Relaxed surfaces of Y17N21Zr2 (P4mm)

Miller indices refer to the conventional cell with roughly a = 3.4 Å, c = 50.1 Å. A slab's termination, or an adsorbate's site, needn't be the most stable one. Unless it was free, the lattice is the bulk crystal's, which may come from another functional.

A (112) slab (105 N, 85 Y and 10 Zr atoms), relaxed in r2SCAN with the first 92 atoms held:
200
Lattice="4.8388 0 0 0 50.3451 0 0 0 29.1625" pbc="T T F"
N 2.419 21.023 11.863
Y 0 21.201 11.88
N 0 46.963 11.937
Y 2.419 46.973 11.938
N 0 23.695 12.121
N 0 24.812 12.228
Y 0 49.415 12.173
N 2.419 49.419 12.174
N 0 1.53 12.411
Y 2.419 1.512 12.409
Y 0 27.276 12.466
N 2.419 27.466 12.485
Y 0 3.952 12.645
N 2.419 3.988 12.648
Y 2.419 29.762 12.706
N 0 29.93 12.723
Y 2.419 6.392 12.881
N 0 6.451 12.886
Zr 0 32.135 12.936
N 2.419 32.146 12.937
Y 0 8.825 13.115
N 2.419 8.907 13.123
N 0 34.358 13.15
Y 2.419 34.51 13.165
Y 2.419 11.292 13.354
N 0 11.44 13.368
N 2.419 36.893 13.395
Y 0 36.982 13.404
Zr 0 13.663 13.583
N 2.419 13.663 13.583
N 0 39.35 13.632
Y 2.419 39.417 13.639
N 0 15.863 13.795
Y 2.419 16.042 13.812
N 2.419 41.815 13.87
Y 0 41.857 13.874
N 2.419 18.412 14.041
Y 0 18.524 14.052
N 0 44.273 14.108
Y 2.419 44.298 14.11
N 0 20.791 14.271
Y 2.419 20.969 14.288
Y 0 46.74 14.346
N 2.419 46.73 14.345
N 2.419 23.463 14.529
N 2.419 24.579 14.637
N 0 49.186 14.582
Y 2.419 49.182 14.582
Y 0 1.279 14.817
N 2.419 1.298 14.819
Y 2.419 27.043 14.875
N 0 27.234 14.893
Y 2.419 3.72 15.053
N 0 3.755 15.057
Y 0 29.529 15.115
N 2.419 29.697 15.131
Y 0 6.16 15.289
N 2.419 6.219 15.294
N 0 31.914 15.345
Zr 2.419 31.902 15.344
Y 2.419 8.593 15.524
N 0 8.675 15.532
N 2.419 34.125 15.558
Y 0 34.278 15.573
Y 0 11.059 15.762
N 2.419 11.207 15.776
N 0 36.661 15.803
Y 2.419 36.749 15.812
N 0 13.431 15.991
Zr 2.419 13.43 15.991
N 2.419 39.117 16.04
Y 0 39.184 16.047
N 2.419 15.63 16.203
Y 0 15.81 16.22
N 0 41.582 16.278
Y 2.419 41.625 16.283
N 0 18.18 16.449
Y 2.419 18.292 16.46
N 2.419 44.04 16.516
Y 0 44.066 16.518
N 2.419 20.558 16.679
Y 0 20.736 16.696
N 0 46.497 16.753
Y 2.419 46.507 16.754
N 0 23.23 16.937
N 0 24.347 17.045
Y 0 48.95 16.99
N 2.419 48.954 16.99
Y 2.419 1.046 17.226
N 0 1.065 17.227
Y 0 26.811 17.283
N 2.419 27.001 17.301
Y 0 28.045 7.784
N 2.419 28.083 7.824
Y 2.419 30.347 7.97
N 0 30.421 8.01
N 2.419 32.64 8.402
N 0 34.793 8.42
Y 2.419 34.978 8.406
Zr 0 32.632 8.464
N 2.419 37.371 8.623
Y 0 37.474 8.605
N 0 39.816 8.846
Y 2.419 39.891 8.828
Y 0 42.333 9.06
N 2.419 42.291 9.086
N 0 44.755 9.335
Y 2.419 44.771 9.305
Y 0 47.206 9.558
N 2.419 47.212 9.591
N 2.419 23.899 9.833
Y 2.419 49.643 9.797
N 0 49.66 9.834
Y 0 1.741 10.035
N 2.419 24.997 9.965
N 0 27.735 9.998
N 2.419 1.772 10.071
Y 2.419 27.577 10.058
N 0 4.227 10.306
Y 2.419 4.181 10.271
N 2.419 30.148 10.336
Y 0 30.016 10.385
Y 0 6.626 10.509
N 2.419 6.695 10.541
N 0 32.405 10.584
Zr 2.419 32.397 10.614
Y 2.419 9.049 10.751
N 0 9.141 10.78
N 2.419 34.69 10.751
Y 0 34.808 10.81
N 0 37.189 10.933
Y 0 11.54 10.978
N 2.419 11.697 11.021
Y 2.419 37.218 10.978
N 2.419 39.632 11.166
Y 0 39.653 11.207
N 0 13.87 11.389
Zr 2.419 13.869 11.443
N 2.419 16.032 11.443
Y 0 16.255 11.433
N 0 42.079 11.401
Y 2.419 42.088 11.436
N 2.419 44.526 11.645
N 0 18.638 11.68
Y 2.419 18.784 11.662
Y 0 44.528 11.681
Y 0 3.492 17.481
N 2.419 3.499 17.52
Y 2.419 29.299 17.513
N 0 29.504 17.498
Zr 0 31.691 17.484
N 2.419 31.708 17.534
Y 2.419 5.927 17.721
N 0 5.946 17.76
N 0 33.859 17.902
Y 2.419 34.024 17.948
Y 0 8.361 17.952
N 2.419 8.387 17.994
Y 2.419 10.771 18.123
N 2.419 36.429 18.145
N 0 10.89 18.184
Y 0 36.523 18.176
Zr 0 13.174 18.316
N 2.419 13.177 18.341
N 0 38.873 18.386
Y 2.419 38.947 18.418
N 0 15.443 18.623
Y 2.419 15.576 18.578
N 2.419 41.345 18.621
Y 0 41.394 18.655
Y 0 17.971 18.823
N 2.419 17.924 18.864
N 0 43.802 18.856
Y 2.419 43.835 18.893
Y 2.419 20.422 19.118
Y 0 46.278 19.129
N 2.419 46.26 19.093
N 0 20.269 19.165
N 2.419 23.04 19.219
N 0 48.715 19.33
N 2.419 24.136 19.36
Y 2.419 48.72 19.366
Y 0 0.813 19.605
N 2.419 0.82 19.574
N 0 3.276 19.831
Y 2.419 3.244 19.857
Y 0 5.687 20.098
N 2.419 5.754 20.08
Y 2.419 8.109 20.324
N 0 8.204 20.306
Y 0 10.602 20.528
N 2.419 10.768 20.512
N 0 12.959 20.531
Zr 2.419 12.957 20.469
N 2.419 15.1 20.92
Y 0 15.25 20.964
N 0 17.669 21.195
Y 2.419 17.69 21.22
N 2.419 19.913 21.357
Y 0 19.973 21.398

A (113) slab (105 N, 85 Y and 10 Zr atoms), relaxed in r2SCAN with the first 130 atoms held:
200
Lattice="4.8388 0 0 2.4194 50.635 0 0 0 31.7016" pbc="T T F"
N 4.839 36.682 11.945
N 2.419 3.503 12.029
Y 4.839 3.467 12.023
Y 2.419 36.77 11.958
N 2.419 39.125 12.299
Y 4.839 39.191 12.308
Y 2.419 5.893 12.375
N 4.839 5.952 12.383
N 4.839 23.213 12.439
N 4.839 24.323 12.6
Y 4.839 8.312 12.725
N 2.419 8.394 12.737
Y 2.419 41.618 12.66
N 4.839 41.575 12.654
Y 4.839 26.773 12.954
N 2.419 26.962 12.982
N 2.419 44.02 13.008
Y 4.839 44.044 13.011
Y 2.419 10.765 13.08
N 4.839 10.912 13.102
Y 2.419 29.244 13.312
N 4.839 29.412 13.337
N 2.419 13.123 13.422
Zr 4.839 13.122 13.422
Y 2.419 46.472 13.363
N 4.839 46.463 13.362
N 4.839 15.309 13.739
N 2.419 31.615 13.656
Zr 4.839 31.604 13.654
N 2.419 48.905 13.715
Y 4.839 48.901 13.715
Y 2.419 15.488 13.765
N 4.839 33.814 13.974
Y 2.419 33.966 13.996
N 2.419 0.712 14.069
Y 4.839 0.694 14.066
N 2.419 17.844 14.106
Y 4.839 17.956 14.122
N 2.419 36.335 14.339
Y 2.419 3.12 14.418
N 4.839 3.156 14.423
N 4.839 20.209 14.448
Y 4.839 36.424 14.352
Y 2.419 20.386 14.474
Y 2.419 38.844 14.703
N 4.839 38.778 14.693
Y 4.839 5.546 14.769
N 2.419 5.605 14.778
N 2.419 22.866 14.833
N 2.419 23.976 14.994
N 2.419 41.229 15.048
Y 2.419 7.965 15.12
N 4.839 8.047 15.131
Y 4.839 41.271 15.054
Y 2.419 26.426 15.349
N 4.839 26.615 15.376
Y 2.419 43.698 15.406
N 4.839 43.673 15.402
Y 4.839 10.418 15.475
N 2.419 10.565 15.496
Y 4.839 28.898 15.707
N 2.419 29.065 15.731
Zr 2.419 12.775 15.816
N 4.839 12.776 15.816
N 2.419 46.116 15.756
Y 4.839 46.126 15.757
Zr 2.419 31.257 16.049
N 2.419 14.963 16.133
N 4.839 31.268 16.05
Y 2.419 48.554 16.109
N 4.839 48.558 16.11
Y 4.839 15.141 16.159
N 2.419 33.467 16.369
Y 4.839 33.619 16.391
Y 2.419 0.347 16.461
N 4.839 0.365 16.463
N 4.839 17.498 16.5
Y 2.419 17.609 16.516
N 4.839 35.989 16.734
Y 2.419 36.077 16.747
N 2.419 2.809 16.817
Y 4.839 2.774 16.812
N 2.419 19.863 16.843
Y 4.839 20.039 16.868
N 2.419 38.431 17.088
Y 4.839 38.497 17.097
Y 2.419 5.2 17.164
N 4.839 5.258 17.172
N 4.839 22.519 17.228
N 4.839 23.629 17.388
Y 2.419 40.924 17.449
N 4.839 40.882 17.443
Y 4.839 7.619 17.514
N 2.419 7.7 17.526
Y 4.839 26.079 17.743
N 2.419 26.269 17.771
N 2.419 43.326 17.797
Y 4.839 43.351 17.8
Y 2.419 10.071 17.869
N 4.839 10.218 17.891
Y 2.419 28.551 18.101
N 4.839 28.718 18.125
N 2.419 12.429 18.211
Zr 4.839 12.428 18.211
Y 2.419 45.779 18.152
N 4.839 45.769 18.15
N 2.419 30.922 18.445
Zr 4.839 30.911 18.443
N 4.839 14.616 18.527
N 2.419 48.211 18.504
Y 4.839 48.207 18.504
Y 2.419 14.795 18.553
N 4.839 33.121 18.763
Y 2.419 33.272 18.785
Y 0 0 18.855
N 2.419 0.019 18.858
N 2.419 17.151 18.895
Y 4.839 17.262 18.911
N 2.419 35.642 19.128
Y 4.839 35.73 19.141
Y 2.419 2.427 19.207
N 4.839 2.462 19.212
N 4.839 19.516 19.237
Y 2.419 19.693 19.263
N 4.839 38.084 19.482
Y 2.419 38.151 19.492
N 2.419 4.912 19.567
Y 4.839 4.853 19.558
N 2.419 40.535 19.837
Y 4.839 40.577 19.843
N 4.839 24.095 7.525
N 4.839 25.183 7.714
Y 4.839 27.696 8.317
N 2.419 27.798 8.371
Y 2.419 30.043 8.601
N 4.839 30.147 8.659
N 2.419 32.322 9.149
Zr 4.839 32.298 9.209
N 4.839 34.481 9.279
Y 2.419 34.647 9.27
N 2.419 37.037 9.617
Y 4.839 37.117 9.606
Y 2.419 39.525 9.949
N 2.419 23.552 10.039
N 4.839 39.452 9.966
N 2.419 24.644 10.201
N 2.419 41.91 10.324
Y 4.839 41.957 10.3
N 4.839 27.316 10.546
Y 2.419 27.193 10.568
Y 2.419 44.384 10.65
N 4.839 44.351 10.679
Y 4.839 29.598 10.993
N 2.419 29.736 10.964
N 2.419 46.796 11.034
Y 4.839 46.814 11.001
Zr 2.419 31.966 11.34
N 4.839 31.972 11.325
Y 2.419 49.243 11.353
N 4.839 49.239 11.386
N 2.419 34.238 11.596
Y 2.419 1.038 11.698
N 4.839 1.048 11.738
Y 4.839 34.36 11.663
Y 2.419 7.285 19.919
N 4.839 7.307 19.966
N 4.839 42.989 20.129
Y 4.839 9.684 20.214
Y 2.419 43.006 20.168
N 2.419 9.791 20.282
Zr 2.419 12.065 20.524
N 4.839 12.07 20.542
N 2.419 45.433 20.48
Y 4.839 45.436 20.513
N 4.839 47.876 20.832
N 2.419 14.346 20.941
Y 4.839 14.439 20.896
Y 2.419 47.865 20.865
N 2.419 50.318 21.186
Y 4.839 50.294 21.217
Y 2.419 16.802 21.26
N 4.839 16.818 21.31
N 2.419 2.124 21.541
Y 4.839 2.087 21.569
N 2.419 19.156 21.671
Y 4.839 19.181 21.662
Y 2.419 4.515 21.918
N 4.839 4.569 21.906
Y 4.839 6.915 22.273
N 2.419 7.002 22.265
Y 2.419 9.395 22.607
N 4.839 9.56 22.6
N 2.419 11.748 22.734
Zr 4.839 11.747 22.662
N 4.839 13.887 23.222
Y 2.419 14.006 23.266
N 2.419 16.442 23.618
Y 4.839 16.424 23.653
Y 2.419 18.71 23.921
N 4.839 18.661 23.877

A (113) slab (105 N, 85 Y and 10 Zr atoms), relaxed in r2SCAN with the first 126 atoms held:
200
Lattice="4.8388 0 0 2.4194 50.635 0 0 0 31.186" pbc="T T F"
Y 2.419 5.893 11.859
N 4.839 5.952 11.868
N 4.839 23.213 11.923
N 4.839 24.323 12.084
Y 2.419 41.618 12.144
N 4.839 41.575 12.138
Y 4.839 8.312 12.21
N 2.419 8.394 12.221
Y 4.839 26.773 12.439
N 2.419 26.962 12.466
N 2.419 44.02 12.492
Y 4.839 44.044 12.496
Y 2.419 10.765 12.565
N 4.839 10.912 12.586
Y 2.419 29.244 12.797
N 4.839 29.412 12.821
Y 2.419 46.472 12.847
N 4.839 46.463 12.846
N 2.419 13.123 12.906
Zr 4.839 13.122 12.906
N 2.419 31.615 13.14
Zr 4.839 31.604 13.139
N 4.839 15.309 13.223
Y 2.419 15.488 13.249
N 2.419 48.905 13.2
Y 4.839 48.901 13.199
N 4.839 33.814 13.459
Y 2.419 33.966 13.481
N 2.419 0.712 13.553
Y 4.839 0.694 13.551
N 2.419 17.844 13.59
Y 4.839 17.956 13.606
N 2.419 36.335 13.824
Y 4.839 36.424 13.837
Y 2.419 3.12 13.902
N 4.839 3.156 13.907
N 4.839 20.209 13.933
Y 2.419 20.386 13.958
Y 2.419 38.844 14.187
N 4.839 38.778 14.178
Y 4.839 5.546 14.254
N 2.419 5.605 14.262
N 2.419 22.866 14.318
N 2.419 23.976 14.478
N 2.419 41.229 14.533
Y 4.839 41.271 14.539
Y 2.419 7.965 14.604
N 4.839 8.047 14.616
Y 2.419 26.426 14.833
N 4.839 26.615 14.861
Y 2.419 43.698 14.89
N 4.839 43.673 14.887
Y 4.839 10.418 14.959
N 2.419 10.565 14.981
Y 4.839 28.898 15.191
N 2.419 29.065 15.215
N 2.419 46.116 15.24
Y 4.839 46.126 15.242
Zr 2.419 12.775 15.301
N 4.839 12.776 15.301
Zr 2.419 31.257 15.533
N 4.839 31.268 15.535
N 2.419 14.963 15.617
Y 4.839 15.141 15.643
Y 2.419 48.554 15.594
N 4.839 48.558 15.594
Y 2.419 0.347 15.945
N 4.839 0.365 15.948
N 2.419 33.467 15.853
Y 4.839 33.619 15.875
N 4.839 17.498 15.985
Y 2.419 17.609 16.001
N 4.839 35.989 16.218
Y 2.419 36.077 16.231
N 2.419 2.809 16.302
Y 4.839 2.774 16.297
N 2.419 19.863 16.327
Y 4.839 20.039 16.353
Y 2.419 5.2 16.648
N 2.419 38.431 16.572
Y 4.839 38.497 16.582
N 4.839 5.258 16.657
N 4.839 22.519 16.712
N 4.839 23.629 16.873
Y 2.419 40.924 16.933
N 4.839 40.882 16.927
Y 4.839 7.619 16.998
N 2.419 7.7 17.01
Y 4.839 26.079 17.228
N 2.419 26.269 17.255
N 2.419 43.326 17.281
Y 4.839 43.351 17.285
Y 2.419 10.071 17.354
N 4.839 10.218 17.375
Y 2.419 28.551 17.586
N 4.839 28.718 17.61
Y 2.419 45.779 17.636
N 4.839 45.769 17.635
N 2.419 12.429 17.695
Zr 4.839 12.428 17.695
N 2.419 30.922 17.929
Zr 4.839 30.911 17.927
N 4.839 14.616 18.012
Y 2.419 14.795 18.038
N 2.419 48.211 17.988
Y 4.839 48.207 17.988
N 4.839 33.121 18.247
Y 0 0 18.34
N 2.419 0.019 18.342
Y 2.419 33.272 18.269
N 2.419 17.151 18.379
Y 4.839 17.262 18.395
N 2.419 35.642 18.613
Y 4.839 35.73 18.625
Y 2.419 2.427 18.691
N 4.839 2.462 18.696
N 4.839 19.516 18.722
Y 2.419 19.693 18.747
Y 4.839 4.853 19.042
N 4.839 38.084 18.966
Y 2.419 38.151 18.976
N 2.419 4.912 19.051
N 2.419 22.173 19.106
N 2.419 23.283 19.267
N 2.419 40.535 19.321
Y 4.839 40.577 19.327
N 2.419 27.796 7.841
Y 4.839 27.761 7.801
Y 2.419 30.054 8.091
N 4.839 30.116 8.138
N 2.419 32.323 8.627
Zr 4.839 32.313 8.696
Y 2.419 34.657 8.749
N 4.839 34.472 8.756
N 2.419 37.04 9.081
Y 4.839 37.142 9.071
Y 2.419 39.545 9.419
N 4.839 39.475 9.43
N 2.419 23.511 9.791
N 2.419 41.932 9.803
Y 4.839 41.964 9.781
N 2.419 24.614 9.851
N 4.839 27.334 10.011
Y 2.419 27.206 10.05
Y 2.419 44.384 10.133
N 4.839 44.361 10.165
N 2.419 29.735 10.445
Y 4.839 29.611 10.49
N 2.419 46.805 10.52
Y 4.839 46.814 10.485
Zr 2.419 31.977 10.826
N 4.839 31.983 10.808
Y 2.419 49.242 10.837
N 4.839 49.244 10.873
N 2.419 34.258 11.077
Y 4.839 34.372 11.143
Y 2.419 1.037 11.189
N 4.839 1.052 11.225
N 4.839 36.742 11.381
Y 2.419 36.771 11.427
Y 4.839 3.463 11.535
N 2.419 3.495 11.575
N 2.419 39.168 11.736
Y 4.839 39.189 11.782
Y 2.419 7.283 19.402
N 4.839 7.306 19.45
N 4.839 42.99 19.613
Y 4.839 9.68 19.697
Y 2.419 43.006 19.653
N 2.419 9.791 19.765
Zr 2.419 12.063 20.009
N 4.839 12.069 20.026
N 2.419 45.434 19.964
Y 4.839 45.436 19.998
Y 2.419 47.864 20.35
N 4.839 47.876 20.316
N 2.419 14.333 20.424
Y 4.839 14.442 20.381
Y 2.419 16.81 20.742
N 2.419 50.319 20.67
Y 4.839 50.295 20.702
N 4.839 16.809 20.792
N 2.419 2.123 21.025
Y 4.839 2.087 21.053
Y 4.839 19.191 21.146
N 2.419 19.127 21.182
Y 2.419 4.515 21.403
N 4.839 4.569 21.39
N 2.419 7 21.749
Y 4.839 6.914 21.758
Y 2.419 9.392 22.091
N 4.839 9.556 22.083
Zr 4.839 11.744 22.146
N 2.419 11.743 22.215
N 4.839 13.876 22.702
Y 2.419 14.005 22.751
N 2.419 16.423 23.104
Y 4.839 16.422 23.139
N 4.839 18.649 23.364
Y 2.419 18.703 23.41
